Relaxed crystal structures

AgBTeS (Cc), relaxed in r2SCAN:
{"group": "Cc", "cell": {"a": 8.419, "b": 8.309, "c": 5.79, "beta": 128.61}, "sites": [["Ag", "4a", 0, 0.1118, 0], ["B", "4a", 0.0554, 0.3986, 0.4921], ["Te", "4a", 0.2203, 0.1695, 0.7753], ["S", "4a", 0.1212, 0.4114, 0.2278]]}

CuBTeSe (Cc), relaxed in r2SCAN:
{"group": "Cc", "cell": {"a": 7.761, "b": 7.768, "c": 6.496, "beta": 128.31}, "sites": [["Cu", "4a", 0, 0.1148, 0], ["B", "4a", -0.0259, 0.3623, 0.4995], ["Se", "4a", 0.1287, 0.1466, 0.7492], ["Te", "4a", 0.0894, 0.3941, 0.2503]]}

AgBSeS (Cc), relaxed in r2SCAN:
{"group": "Cc", "cell": {"a": 8.048, "b": 7.962, "c": 5.725, "beta": 130.27}, "sites": [["Ag", "4a", 0, 0.1107, 0], ["B", "4a", 0.0317, 0.3859, 0.4962], ["Se", "4a", 0.2041, 0.1726, 0.7707], ["S", "4a", 0.1003, 0.4126, 0.2315]]}

CuBTeS (Cc), relaxed in r2SCAN:
{"group": "Cc", "cell": {"a": 7.573, "b": 7.582, "c": 6.041, "beta": 125.83}, "sites": [["Cu", "4a", 0, 0.1469, 0], ["B", "4a", 0.0481, 0.3984, 0.5006], ["Te", "4a", 0.1768, 0.1445, 0.7507], ["S", "4a", 0.1344, 0.4004, 0.2509]]}

AgBTe2 (I-42d), relaxed in r2SCAN:
{"group": "I-42d", "cell": {"a": 6.112, "c": 10.4}, "sites": [["Ag", "4a", 0, 0, 0], ["B", "4b", 0, 0, 0.5], ["Te", "8d", 0.3145, 0.25, 0.125]]}
